Relaxed surfaces of BiGeTe3 (R-3)

Miller indices refer to the conventional cell with roughly a = 7.4 Å, c = 22.1 Å. A slab's termination, or an adsorbate's site, needn't be the most stable one. Unless it was free, the lattice is the bulk crystal's, which may come from another functional.

A (0001) slab (4 Bi, 4 Ge and 12 Te atoms), relaxed in r2SCAN:
20
Lattice="7.4105 0 0 -3.7053 6.4177 0 0 0 25.9959" pbc="T T F"
Te -1.23 2.136 7.232
Te 2.471 4.284 7.232
Te -1.24 6.415 7.232
Ge 0 0 8.038
Bi 3.705 2.139 9.228
Bi 0 4.278 9.232
Ge 0 0 10.45
Te 4.94 0.003 11.242
Te 1.237 2.138 11.242
Te 4.938 4.277 11.242
Te 2.472 0.001 14.753
Te 6.173 2.14 14.753
Te 2.47 4.276 14.753
Ge 0 4.278 15.546
Bi 0 0 16.764
Bi 3.705 2.139 16.767
Ge 0 4.278 17.958
Te 1.23 2.143 18.764
Te -2.465 4.281 18.764
Te 1.235 6.412 18.764
